Relaxed point defects in In2BeO4 (Pnma)

Each is one defect in a periodic cell, named by the atoms that it adds and removes. Nearby atoms may have rearranged, and its site needn't be the most stable one. Unless it was free, the lattice is the bulk crystal's, which may come from another functional.

O in place of one Be atom (Be15In32O65, charge -4), loosely relaxed in r2SCAN:
112
Lattice="0 -6.2327 -9.625 0 6.2327 -9.625 10.5944 -6.2327 0" pbc="T T T"
In 10.587 -6.206 -19.193
In 2.342 -1.563 -16.855
In 8.274 -4.687 -16.837
In 5.302 -3.141 -16.799
O 8.856 -6.474 -15.777
O 6.319 -4.699 -15.673
O 0.524 -1.581 -15.724
O 3.567 -2.91 -15.51
O 3.579 -0.273 -15.509
O 5.844 -1.589 -15.422
O 0.956 1.486 -15.421
Be 4.251 -1.588 -14.716
In 2.908 -4.712 -14.487
In 10.576 -6.242 -14.364
In 7.679 -1.593 -14.355
In 10.575 -9.324 -14.315
Be 6.318 -4.704 -14.095
O 9.415 -7.769 -13.358
O 4.754 -4.708 -13.401
O 7.011 -6.018 -13.34
O 7.022 -3.383 -13.322
O 1.769 -3.404 -13.1
O 4.264 -1.595 -13.147
O 10.043 -4.665 -12.992
O 1.736 0.192 -13.007
O 1.74 2.881 -13.047
Be 1.044 -4.696 -12.328
Be 1.032 1.535 -12.315
In 5.292 -0.038 -12.052
In 5.305 -6.266 -12.027
In 5.27 -3.155 -12.025
In 8.233 -4.707 -11.929
Be 9.394 -7.855 -11.753
In 2.277 -1.594 -11.815
Be 9.573 -1.586 -11.69
O 0.266 -1.787 -11.352
O 8.624 -9.076 -11.016
O 8.837 -0.302 -10.96
O 0.498 4.651 -10.993
O 8.852 -6.464 -10.893
O 6.302 -4.711 -10.861
O 8.856 -2.908 -10.909
O 6.268 1.52 -10.857
O 1.051 -4.709 -10.777
O 5.845 -7.821 -10.66
O 3.624 -6.493 -10.728
O 3.648 -2.95 -10.683
O 5.889 -1.597 -10.697
O 3.685 -0.204 -10.692
O 1.019 1.534 -10.727
O 3.579 3.318 -10.663
Be 4.303 -7.813 -9.925
Be 4.309 -1.588 -9.936
In 0.104 -0.118 -9.651
In 10.59 -3.13 -9.601
In 2.927 1.522 -9.594
In 7.681 -7.846 -9.548
In 2.894 -4.783 -9.527
In 0.264 -3.084 -9.521
In 7.656 -1.567 -9.548
O 1.698 -1.444 -9.524
Be 6.32 -4.719 -9.277
Be 6.292 1.536 -9.269
O 9.631 -10.825 -8.741
O 1.818 -6.423 -8.63
O 4.793 -4.743 -8.558
O 6.971 -9.598 -8.496
O 9.572 -7.811 -8.455
O 7.042 -6.036 -8.508
O 7.025 -3.389 -8.517
O 6.972 0.201 -8.514
O 4.756 1.554 -8.539
O 4.405 -1.584 -8.362
O 9.564 -1.589 -8.444
O 4.367 -7.823 -8.341
O 10.074 -4.748 -8.285
O 1.663 2.956 -8.274
O 1.885 -3.59 -8.152
O 1.922 0.491 -8.022
In 2.329 -1.613 -7.474
Be 1.03 1.633 -7.477
In 5.323 -6.278 -7.185
In 8.266 -4.7 -7.182
In 5.263 -3.168 -7.202
In 5.266 -0.012 -7.185
Be 9.59 -7.814 -6.887
Be 9.585 -1.575 -6.86
O 0.553 -1.554 -6.187
O 8.868 -9.133 -6.116
O 8.86 -6.491 -6.103
O 6.312 -4.71 -6.059
O 8.867 -2.918 -6.123
O 3.579 -2.906 -5.879
O 5.819 -1.593 -5.857
O 3.583 -0.263 -5.857
O 0.921 1.618 -5.886
Be 4.234 -1.596 -5.129
In 2.869 -4.701 -4.881
In 0.047 -3.15 -4.829
In 7.606 -1.591 -4.806
In 0.002 -0.015 -4.806
Be 6.304 -4.696 -4.474
O 4.728 -4.705 -3.783
O 9.601 -7.83 -3.662
O 7.025 -6.019 -3.711
O 6.981 -3.391 -3.737
O 4.291 -1.598 -3.538
O 1.716 0.187 -3.487
O 10.038 -4.708 -3.405
In 5.29 -3.155 -2.388
In 2.354 -1.572 -2.38
In 8.228 -4.694 -2.268

O in place of one Be atom (Be15In32O65, charge +1, atomic moments summing to 0.9 μB), loosely relaxed in r2SCAN:
112
Lattice="0 -6.2327 -9.625 0 6.2327 -9.625 10.5944 -6.2327 0" pbc="T T T"
In 2.362 -1.614 -16.897
In 5.278 -3.112 -16.847
In 8.14 -4.674 -16.657
O 0.538 -1.522 -15.78
O 8.849 -6.466 -15.722
O 6.23 -4.675 -15.663
O 0.72 1.561 -15.616
O 3.553 -2.871 -15.522
O 5.814 -1.55 -15.481
O 3.536 -0.206 -15.547
Be 4.264 -1.545 -14.765
In 2.924 -4.677 -14.474
In 7.617 -1.53 -14.388
In 10.507 -6.311 -14.327
In 10.508 -3.033 -14.326
Be 6.28 -4.674 -14.086
O 7.016 -5.997 -13.35
O 4.736 -4.674 -13.379
O 9.531 -7.846 -13.265
O 7.017 -3.352 -13.35
O 4.294 -1.534 -13.187
O 1.711 0.256 -13.186
O 1.713 2.861 -13.186
O 10.029 -4.672 -13.071
O 1.708 -3.351 -13.123
Be 0.991 -4.674 -12.364
Be 1.016 1.559 -12.374
In 2.379 -1.559 -12.093
In 5.308 -6.241 -12.036
In 5.31 -3.107 -12.036
In 5.315 0.002 -12.005
In 8.207 -4.674 -11.947
Be 9.555 -7.799 -11.689
Be 9.556 -1.547 -11.688
O 0.535 -1.508 -11.054
O 0.536 4.625 -11.052
O 8.892 -9.134 -10.892
O 8.853 -6.479 -10.931
O 6.296 -4.674 -10.878
O 8.853 -2.869 -10.932
O 8.894 -0.214 -10.89
O 6.323 1.557 -10.855
O 3.601 -6.466 -10.751
O 0.963 -4.675 -10.769
O 3.603 -2.882 -10.752
O 1.006 1.558 -10.8
O 5.86 -7.796 -10.662
O 5.862 -1.551 -10.663
O 3.569 -0.237 -10.724
O 3.57 3.354 -10.722
Be 4.287 -7.787 -9.951
Be 4.288 -1.562 -9.952
In 2.952 -4.673 -9.695
In 0.069 -3.067 -9.666
In 2.938 1.557 -9.684
In 10.592 -6.226 -9.637
In -0.001 3.109 -9.637
In 7.663 -7.799 -9.54
In 7.664 -1.552 -9.54
Be 6.316 -4.676 -9.299
Be 6.338 1.556 -9.274
O 1.889 -6.302 -8.631
O 4.754 -4.677 -8.586
O 1.888 -3.047 -8.634
O 4.762 1.556 -8.582
O 7.054 -9.6 -8.487
O 9.617 -7.818 -8.472
O 7.025 -5.997 -8.526
O 7.025 -3.355 -8.528
O 9.619 -1.533 -8.472
O 7.055 0.248 -8.486
O 4.336 -7.805 -8.371
O 4.336 -1.546 -8.372
O 10.036 -4.675 -8.278
O 1.715 0.255 -8.321
O 1.717 2.86 -8.321
O 10.111 -10.908 -8.088
Be 1.008 1.558 -7.56
O 0.823 -4.671 -7.364
In 2.361 -1.504 -7.274
In 5.289 -6.231 -7.227
In 8.224 -4.674 -7.169
In 5.288 -3.12 -7.229
In 5.278 -0.008 -7.221
Be 9.579 -7.802 -6.89
Be 9.58 -1.546 -6.889
O 0.537 -1.591 -6.156
O 8.848 -9.114 -6.097
O 8.865 -6.477 -6.137
O 6.287 -4.674 -6.058
O 8.866 -2.871 -6.136
O 0.993 1.56 -5.975
O 3.534 -2.913 -5.925
O 5.813 -1.571 -5.856
O 3.552 -0.248 -5.896
Be 4.263 -1.576 -5.139
In 10.583 -6.214 -4.831
In 2.998 -4.675 -4.827
In 10.585 -3.13 -4.829
In 7.617 -1.587 -4.762
Be 6.323 -4.674 -4.473
O 7.028 -5.989 -3.704
O 4.773 -4.674 -3.734
O 7.029 -3.36 -3.702
O 9.53 -7.731 -3.639
O 4.294 -1.582 -3.562
O 10.038 -4.673 -3.457
O 1.706 0.234 -3.498
In 2.379 -1.558 -2.468
In 5.315 -3.118 -2.378
In 8.244 -4.675 -2.336
In 0.07 -0.049 -0.039

O in place of one Be atom (Be15In32O65, charge -1, atomic moments summing to 0.9 μB), loosely relaxed in r2SCAN:
112
Lattice="0 -6.2327 -9.625 0 6.2327 -9.625 10.5944 -6.2327 0" pbc="T T T"
In 2.366 -1.557 -16.892
In 5.269 -3.109 -16.838
In 8.125 -4.678 -16.655
O 0.545 -1.552 -15.792
O 8.858 -6.462 -15.741
O 6.235 -4.674 -15.65
O 3.565 -2.884 -15.518
O 5.853 -1.567 -15.468
O 3.589 -0.25 -15.524
O 1.072 1.56 -15.388
Be 4.29 -1.557 -14.756
In 2.931 -4.677 -14.477
In 0.002 -3.105 -14.435
In 7.666 -1.562 -14.376
In 0.048 0.022 -14.424
Be 6.289 -4.675 -14.075
O 4.741 -4.675 -13.373
O 9.593 -7.769 -13.299
O 7.02 -5.995 -13.336
O 7.023 -3.357 -13.334
O 4.321 -1.556 -13.179
O 1.727 -3.349 -13.121
O 10.055 -4.673 -13.015
O 1.761 0.22 -13.042
O 1.763 2.896 -13.041
Be 1.024 -4.675 -12.367
Be 1.036 1.559 -12.326
In 2.394 -1.563 -12.062
In 5.303 -6.231 -12.016
In 8.241 -4.677 -11.959
In 5.31 -3.12 -12.013
In 5.31 0.001 -12.021
Be 9.568 -7.765 -11.716
Be 9.566 -1.584 -11.717
O 8.878 -9.082 -10.96
O 0.536 -1.5 -11.042
O 8.878 -0.265 -10.963
O 0.534 4.616 -11.042
O 8.865 -6.462 -10.915
O 6.313 -4.678 -10.865
O 8.86 -2.885 -10.915
O 6.318 1.556 -10.857
O 0.995 -4.674 -10.793
O 5.87 -7.793 -10.665
O 3.607 -6.455 -10.727
O 3.615 -2.89 -10.733
O 5.872 -1.552 -10.668
O 3.603 -0.234 -10.692
O 1.008 1.56 -10.743
O 3.602 3.353 -10.687
Be 4.299 -7.777 -9.939
Be 4.302 -1.568 -9.942
In 0.101 -3.058 -9.692
In 2.934 1.558 -9.671
In 7.674 -7.811 -9.555
In 2.904 -4.666 -9.588
In 7.673 -1.535 -9.555
In 0.007 0.001 -9.612
In 0.003 3.115 -9.612
Be 6.325 -4.677 -9.286
Be 6.308 1.557 -9.271
O 9.477 -10.904 -8.789
O 1.832 -6.263 -8.579
O 4.765 -4.676 -8.561
O 1.842 -3.07 -8.593
O 4.739 1.557 -8.562
O 6.994 -9.583 -8.495
O 9.609 -7.822 -8.473
O 7.036 -6.001 -8.52
O 7.036 -3.351 -8.525
O 9.61 -1.525 -8.474
O 6.994 0.233 -8.492
O 4.344 -7.788 -8.363
O 4.35 -1.557 -8.366
O 10.046 -4.675 -8.252
O 1.727 0.25 -8.292
O 1.725 2.871 -8.292
O 10.426 -10.918 -7.706
Be 1.021 1.56 -7.536
In 2.366 -1.561 -7.272
In 5.309 -6.235 -7.203
In 8.235 -4.675 -7.158
In 5.308 -3.114 -7.21
In 5.272 -0.01 -7.21
Be 9.592 -7.813 -6.889
Be 9.591 -1.536 -6.889
O 0.545 -1.562 -6.167
O 8.862 -9.124 -6.12
O 8.873 -6.48 -6.129
O 6.31 -4.673 -6.053
O 8.873 -2.871 -6.13
O 0.995 1.559 -5.954
O 3.59 -2.87 -5.904
O 3.566 -0.237 -5.891
O 5.853 -1.553 -5.842
Be 4.29 -1.566 -5.132
In 2.939 -4.674 -4.849
In 0.051 -3.136 -4.798
In 0 -0.01 -4.81
In 7.666 -1.557 -4.75
Be 6.329 -4.673 -4.472
O 4.765 -4.673 -3.759
O 9.591 -7.813 -3.674
O 7.035 -5.995 -3.713
O 7.035 -3.354 -3.708
O 4.319 -1.564 -3.553
O 10.049 -4.674 -3.458
O 1.725 0.231 -3.496
In 5.311 -3.118 -2.39
In 2.393 -1.556 -2.436
In 8.25 -4.673 -2.327
In 0.097 -0.057 -0.076

O in place of one Be atom (Be15In32O65, charge -3, atomic moments summing to 0.9 μB), loosely relaxed in r2SCAN:
112
Lattice="0 -6.2327 -9.625 0 6.2327 -9.625 10.5944 -6.2327 0" pbc="T T T"
In 0.007 -0.007 -19.184
In 2.351 -1.565 -16.878
In 8.253 -4.688 -16.81
In 5.303 -3.136 -16.805
O 8.858 -6.481 -15.772
O 0.527 -1.585 -15.753
O 6.31 -4.697 -15.674
O 3.568 -2.906 -15.516
O 3.579 -0.269 -15.517
O 5.842 -1.584 -15.43
O 0.972 1.517 -15.434
Be 4.259 -1.582 -14.731
In 2.917 -4.694 -14.482
In 10.568 -9.338 -14.362
In 7.669 -1.587 -14.351
In 0.003 -0.003 -14.4
In 0.033 3.08 -14.434
Be 6.319 -4.698 -14.095
O 4.754 -4.701 -13.401
O 9.465 -7.776 -13.341
O 7.016 -6.014 -13.338
O 7.026 -3.381 -13.323
O 4.273 -1.593 -13.154
O 1.737 -3.387 -13.106
O 1.753 0.202 -13.054
O 10.048 -4.687 -12.999
O 1.738 2.873 -13.048
Be 1.028 -4.694 -12.335
Be 1.031 1.518 -12.318
In 5.31 -6.26 -12.032
In 5.298 -3.15 -12.023
In 5.274 -0.03 -12.026
In 8.239 -4.714 -11.925
In 2.323 -1.61 -11.926
Be 9.455 -7.782 -11.742
Be 9.572 -1.584 -11.691
O 0.353 -1.571 -11.275
O 8.779 -9.089 -10.974
O 8.842 -0.299 -10.96
O 0.51 4.644 -10.991
O 8.834 -6.464 -10.884
O 6.298 -4.709 -10.86
O 8.855 -2.909 -10.921
O 6.267 1.532 -10.855
O 1.032 -4.687 -10.776
O 5.86 -7.823 -10.676
O 3.622 -6.501 -10.742
O 3.644 -2.975 -10.709
O 5.859 -1.586 -10.677
O 3.608 -0.247 -10.681
O 1.025 1.507 -10.728
O 3.585 3.327 -10.681
Be 4.312 -7.811 -9.936
Be 4.271 -1.613 -9.921
In 7.678 -7.82 -9.558
In 2.907 -4.772 -9.592
In 10.578 -3.152 -9.62
In 0.084 -3.114 -9.603
In 7.656 -1.566 -9.559
In 0.174 -0.148 -9.587
In 2.933 1.559 -9.612
Be 6.309 -4.71 -9.276
O 1.718 -1.766 -9.327
Be 6.294 1.542 -9.266
O 9.621 -10.885 -8.707
O 1.83 -6.351 -8.599
O 4.768 -4.723 -8.553
O 6.973 -9.587 -8.509
O 7.022 -6.027 -8.504
O 7.022 -3.384 -8.519
O 9.565 -1.604 -8.452
O 6.972 0.202 -8.52
O 4.745 1.548 -8.54
O 4.364 -7.821 -8.353
O 9.56 -7.805 -8.447
O 10.059 -4.736 -8.274
O 4.386 -1.593 -8.344
O 1.673 2.943 -8.29
O 1.816 -3.596 -8.161
O 1.834 0.439 -8.134
Be 1.009 1.627 -7.502
In 2.35 -1.576 -7.334
In 5.31 -6.267 -7.188
In 8.252 -4.704 -7.179
In 5.285 -3.16 -7.195
In 5.286 -0.017 -7.192
Be 9.58 -7.815 -6.877
Be 9.579 -1.582 -6.871
O 0.544 -1.553 -6.167
O 8.866 -9.133 -6.112
O 8.856 -6.489 -6.097
O 8.857 -2.914 -6.12
O 6.308 -4.704 -6.048
O 3.572 -2.893 -5.885
O 3.574 -0.256 -5.875
O 0.948 1.597 -5.908
O 5.827 -1.586 -5.84
Be 4.255 -1.586 -5.128
In 2.88 -4.701 -4.873
In 10.589 -6.245 -4.797
In 7.625 -1.581 -4.783
Be 6.312 -4.702 -4.461
O 4.734 -4.704 -3.769
O 9.6 -7.824 -3.66
O 7.015 -6.023 -3.693
O 7.003 -3.386 -3.714
O 4.292 -1.588 -3.544
O 1.72 0.207 -3.488
O 10.036 -4.698 -3.414
In 5.288 -3.146 -2.401
In 2.353 -1.575 -2.405
In 8.229 -4.694 -2.267

O in place of one In atom (Be16In31O65, charge +1, atomic moments summing to 1.7 μB), loosely relaxed in r2SCAN:
112
Lattice="0 -6.2327 -9.625 0 6.2327 -9.625 10.5944 -6.2327 0" pbc="T T T"
O 10.016 -5.92 -19.182
In 5.275 -3.124 -16.86
In 2.361 -1.54 -16.893
In 8.145 -4.717 -16.763
O 8.859 -6.457 -15.751
O 0.524 -1.557 -15.802
O 6.238 -4.686 -15.69
O 0.958 1.513 -15.646
O 3.564 -2.88 -15.523
O 5.847 -1.578 -15.48
O 3.584 -0.247 -15.508
Be 4.292 -1.575 -14.751
In 2.935 -4.682 -14.511
In 10.585 -6.236 -14.422
In 7.657 -1.57 -14.398
Be 6.279 -4.674 -14.11
O 7.009 -5.989 -13.357
O 4.735 -4.68 -13.382
O 7.014 -3.356 -13.357
O 9.577 -7.784 -13.29
O 4.32 -1.561 -13.169
O 1.738 2.863 -13.174
O 10.04 -4.645 -13.079
O 1.72 -3.34 -13.141
O 1.716 0.242 -13.123
Be 1.027 -4.705 -12.417
Be 1.015 1.584 -12.356
In 2.382 -1.54 -12.084
In 5.303 -6.253 -12.04
In 8.218 -4.657 -11.984
In 5.295 -3.128 -12.019
In 5.33 -0.01 -12.015
Be 9.788 -1.892 -11.843
Be 9.586 -7.726 -11.713
O 0.517 4.602 -11.134
O 8.828 -2.788 -10.96
O 0.556 -1.503 -11.005
O 8.892 -9.05 -10.947
O 8.863 -6.431 -10.946
O 6.3 -4.684 -10.879
O 1.144 -4.525 -10.871
O 6.33 1.561 -10.891
O 0.987 1.616 -10.772
O 5.853 -7.818 -10.682
O 3.591 -6.497 -10.741
O 3.576 -2.889 -10.71
O 5.871 -1.567 -10.651
O 3.591 -0.24 -10.718
O 3.559 3.342 -10.714
O 8.945 0.294 -10.351
Be 4.287 -7.806 -9.956
Be 4.273 -1.57 -9.948
In 2.959 -4.738 -9.693
In 0.041 -3.097 -9.692
In 2.912 1.551 -9.689
In 7.659 -7.798 -9.567
In 10.571 -6.167 -9.64
In 0.076 3.293 -9.573
In 7.634 -1.636 -9.483
Be 6.307 -4.712 -9.295
Be 6.306 1.54 -9.305
O 4.759 -4.694 -8.579
O 4.74 1.551 -8.603
O 9.943 -11.085 -8.522
O 7.026 -9.616 -8.531
O 9.613 -7.808 -8.509
O 7.029 -6.023 -8.528
O 6.998 -3.405 -8.505
O 6.97 0.193 -8.512
O 4.314 -7.802 -8.373
O 9.455 -1.683 -8.396
O 4.266 -1.589 -8.371
O 10.046 -4.614 -8.279
O 1.644 -3.372 -8.316
O 1.707 0.249 -8.317
O 1.746 2.894 -8.286
O 1.903 -5.95 -8.249
Be 1.167 -4.752 -7.573
Be 1 1.581 -7.551
In 2.337 -1.562 -7.302
In 5.299 -6.251 -7.215
In 8.237 -4.684 -7.167
In 5.276 -3.146 -7.201
In 5.237 -0.015 -7.23
Be 9.584 -7.814 -6.929
Be 9.554 -1.571 -6.853
O 8.899 -9.177 -6.197
O 0.538 -1.561 -6.201
O 8.861 -6.508 -6.144
O 6.302 -4.704 -6.057
O 8.839 -2.89 -6.073
O 0.976 1.562 -5.965
O 3.54 -2.903 -5.921
O 5.814 -1.568 -5.869
O 3.537 -0.255 -5.911
Be 4.251 -1.576 -5.147
In 2.935 -4.697 -4.862
In 0.026 -3.146 -4.881
In 10.587 -6.245 -4.838
In 10.584 -3.116 -4.811
In 7.628 -1.535 -4.77
Be 6.308 -4.682 -4.484
O 4.764 -4.707 -3.768
O 9.582 -7.823 -3.71
O 7.092 -5.985 -3.671
O 6.976 -3.32 -3.741
O 4.275 -1.569 -3.568
O 1.721 0.239 -3.538
O 10.038 -4.704 -3.438
In 2.351 -1.555 -2.461
In 8.212 -4.494 -2.414
In 5.243 -3.131 -2.41

O in place of one In atom (Be16In31O65, charge -1), loosely relaxed in r2SCAN:
112
Lattice="0 -6.2327 -9.625 0 6.2327 -9.625 10.5944 -6.2327 0" pbc="T T T"
O 10.153 -6.254 -18.659
O 10.113 -5.085 -17.796
In 5.302 -3.113 -16.856
In 2.388 -1.523 -16.896
In 8.172 -4.702 -16.743
O 0.548 -1.509 -15.782
O 8.855 -6.426 -15.663
O 6.265 -4.683 -15.681
O 3.585 -2.878 -15.547
O 5.874 -1.566 -15.512
O 3.638 -0.246 -15.471
O 0.995 1.549 -15.548
Be 4.318 -1.564 -14.762
In 2.931 -4.668 -14.516
In 7.67 -1.554 -14.392
In 0.012 0.008 -14.367
Be 6.307 -4.673 -14.094
O 4.748 -4.686 -13.397
O 9.586 -7.809 -13.281
O 7.027 -5.995 -13.34
O 7.025 -3.353 -13.345
O 1.731 -3.328 -13.188
O 4.315 -1.584 -13.182
O 1.742 0.228 -13.101
O 1.763 2.865 -13.133
O 10.062 -4.66 -13.04
Be 1.031 -4.674 -12.365
Be 1.048 1.572 -12.345
In 2.357 -1.586 -12.079
In 5.31 -0.015 -12.057
In 5.307 -6.251 -12.043
In 5.275 -3.138 -12.023
In 8.242 -4.657 -11.947
Be 9.587 -7.817 -11.692
Be 9.588 -1.485 -11.711
O 8.589 -0.372 -11.167
O 0.512 4.682 -11.104
O 0.536 -1.566 -10.987
O 8.87 -9.157 -10.94
O 8.867 -6.49 -10.941
O 6.305 -4.68 -10.895
O 8.894 -2.909 -10.878
O 6.267 1.549 -10.885
O 1.088 -4.613 -10.83
O 1.026 1.561 -10.77
O 5.874 -7.814 -10.684
O 3.612 -6.502 -10.738
O 3.549 -2.895 -10.712
O 5.786 -1.572 -10.672
O 3.564 -0.239 -10.733
O 3.58 3.342 -10.714
Be 4.306 -7.809 -9.966
Be 4.254 -1.569 -9.97
In 2.881 -4.756 -9.7
In 0.015 -3.253 -9.706
In 7.641 -1.511 -9.674
In 2.939 1.548 -9.693
In 0.106 3.249 -9.698
In 7.682 -7.808 -9.569
In 10.59 -6.23 -9.632
Be 6.319 -4.658 -9.314
Be 6.306 1.545 -9.305
O 7.04 -5.987 -8.553
O 4.778 -4.654 -8.624
O 7.043 -3.31 -8.56
O 4.747 1.558 -8.581
O 7.047 -9.615 -8.532
O 9.625 -7.869 -8.507
O 7.008 0.23 -8.517
O 4.351 -7.801 -8.384
O 4.259 -1.553 -8.383
O 9.582 -1.287 -8.414
O 10.055 -4.584 -8.331
O 1.595 -3.363 -8.282
O 1.708 0.256 -8.315
O 1.733 2.924 -8.314
O 2.08 -5.888 -8.103
Be 0.998 1.602 -7.581
Be 1.187 -4.78 -7.5
In 5.298 -3.105 -7.258
In 2.332 -1.576 -7.301
In 5.283 -6.21 -7.24
In 8.247 -4.656 -7.212
In 5.263 -0.007 -7.226
Be 9.602 -7.822 -6.92
Be 9.599 -1.45 -6.79
O 8.904 -9.162 -6.168
O 8.882 -6.478 -6.184
O 8.879 -2.818 -6.187
O 0.546 -1.558 -6.178
O 6.31 -4.647 -6.104
O 0.977 1.578 -5.999
O 3.567 -2.888 -5.936
O 5.835 -1.556 -5.869
O 3.552 -0.244 -5.921
Be 4.262 -1.569 -5.154
In 2.945 -4.684 -4.871
In 0.027 -3.116 -4.8
In 10.592 -3.112 -4.834
In 0 0.008 -4.835
In 7.64 -1.566 -4.741
Be 6.307 -4.67 -4.516
O 6.984 -5.988 -3.801
O 4.755 -4.669 -3.78
O 9.593 -7.803 -3.719
O 7.027 -3.358 -3.729
O 4.291 -1.566 -3.57
O 10.047 -4.669 -3.481
O 1.74 0.257 -3.549
In 8.233 -4.733 -2.359
In 5.286 -3.126 -2.419
In 2.331 -1.525 -2.441

O in place of one In atom (Be16In31O65, charge -3), loosely relaxed in r2SCAN:
112
Lattice="0 -6.2327 -9.625 0 6.2327 -9.625 10.5944 -6.2327 0" pbc="T T T"
In 8.269 -4.722 -16.851
In 2.357 -1.506 -16.921
In 5.33 -3.116 -16.846
O 0.537 -1.57 -15.8
O 8.85 -6.498 -15.715
O 6.314 -4.679 -15.687
O 3.6 -2.88 -15.545
O 5.868 -1.56 -15.481
O 3.616 -0.256 -15.472
O 1.035 1.546 -15.533
Be 4.306 -1.569 -14.754
In 2.944 -4.664 -14.522
In 0.007 -3.117 -14.437
In 7.684 -1.553 -14.377
In 0.017 -0.012 -14.437
Be 6.328 -4.668 -14.103
O 4.76 -4.678 -13.399
O 9.609 -7.782 -13.271
O 7.027 -5.993 -13.332
O 7.024 -3.351 -13.329
O 1.757 -3.318 -13.208
O 4.329 -1.578 -13.168
O 10.062 -4.688 -13.083
O 1.732 0.205 -13.092
O 1.751 2.86 -13.125
Be 1.068 -4.663 -12.364
Be 1.026 1.556 -12.34
In 5.298 -6.239 -12.034
In 8.26 -4.665 -11.95
In 5.31 -3.131 -12
In 2.357 -1.602 -12.034
In 5.332 -0.023 -12.023
Be 9.611 -7.76 -11.678
Be 9.677 -1.613 -11.698
O 8.6 -0.48 -11.171
O 0.538 4.641 -11.071
O 8.836 -9.014 -10.971
O 0.541 -1.587 -10.956
O 8.891 -6.43 -10.929
O 6.3 -4.698 -10.874
O 1.196 -4.526 -10.871
O 8.902 -2.943 -10.93
O 6.245 1.562 -10.886
O 1.012 1.565 -10.755
O 5.866 -7.805 -10.683
O 3.608 -6.497 -10.724
O 3.614 -2.876 -10.707
O 3.593 -0.238 -10.709
O 3.575 3.35 -10.701
O 5.867 -1.568 -10.643
Be 4.305 -7.795 -9.955
Be 4.309 -1.568 -9.95
In 10.514 -9.624 -9.69
In 2.868 -4.736 -9.651
In 2.923 1.556 -9.682
In 7.69 -7.79 -9.566
In 0.019 -0.022 -9.606
In 0.054 3.279 -9.584
In 7.712 -1.567 -9.521
Be 6.297 -4.691 -9.288
Be 6.31 1.535 -9.301
O 7.024 -9.606 -8.551
O 4.757 -4.685 -8.593
O 4.734 1.563 -8.566
O 9.592 -7.811 -8.484
O 7.021 -6.013 -8.526
O 7.003 -3.386 -8.522
O 6.959 0.211 -8.508
O 4.343 -7.8 -8.374
O 9.467 -1.697 -8.401
O 4.306 -1.557 -8.366
O 10.076 -4.662 -8.276
O 1.732 -3.327 -8.331
O 1.745 0.244 -8.299
O 1.758 2.891 -8.288
O 10.109 -10.811 -8.052
O 1.938 -5.905 -8.139
Be 1.014 1.572 -7.559
Be 1.025 -4.727 -7.545
In 2.343 -1.595 -7.316
In 5.279 -6.228 -7.215
In 8.255 -4.665 -7.19
In 5.283 -3.123 -7.231
In 5.283 0 -7.203
Be 9.576 -7.815 -6.907
Be 9.551 -1.578 -6.892
O 0.548 -1.558 -6.179
O 8.838 -9.095 -6.104
O 8.88 -6.452 -6.135
O 6.285 -4.669 -6.073
O 8.848 -2.92 -6.053
O 0.998 1.555 -5.977
O 3.577 -2.89 -5.902
O 3.565 -0.248 -5.911
O 5.837 -1.567 -5.847
Be 4.269 -1.572 -5.144
In 2.933 -4.694 -4.853
In 0.007 -3.132 -4.832
In 0.008 -0.005 -4.813
In 7.664 -1.549 -4.745
Be 6.296 -4.67 -4.494
O 7.021 -5.967 -3.753
O 4.747 -4.688 -3.761
O 9.622 -7.818 -3.69
O 6.984 -3.331 -3.723
O 4.284 -1.561 -3.559
O 10.06 -4.673 -3.459
O 1.757 0.254 -3.546
In 8.221 -4.577 -2.371
In 5.255 -3.125 -2.403
In 2.325 -1.531 -2.427
O 9.07 -5.534 -0.694
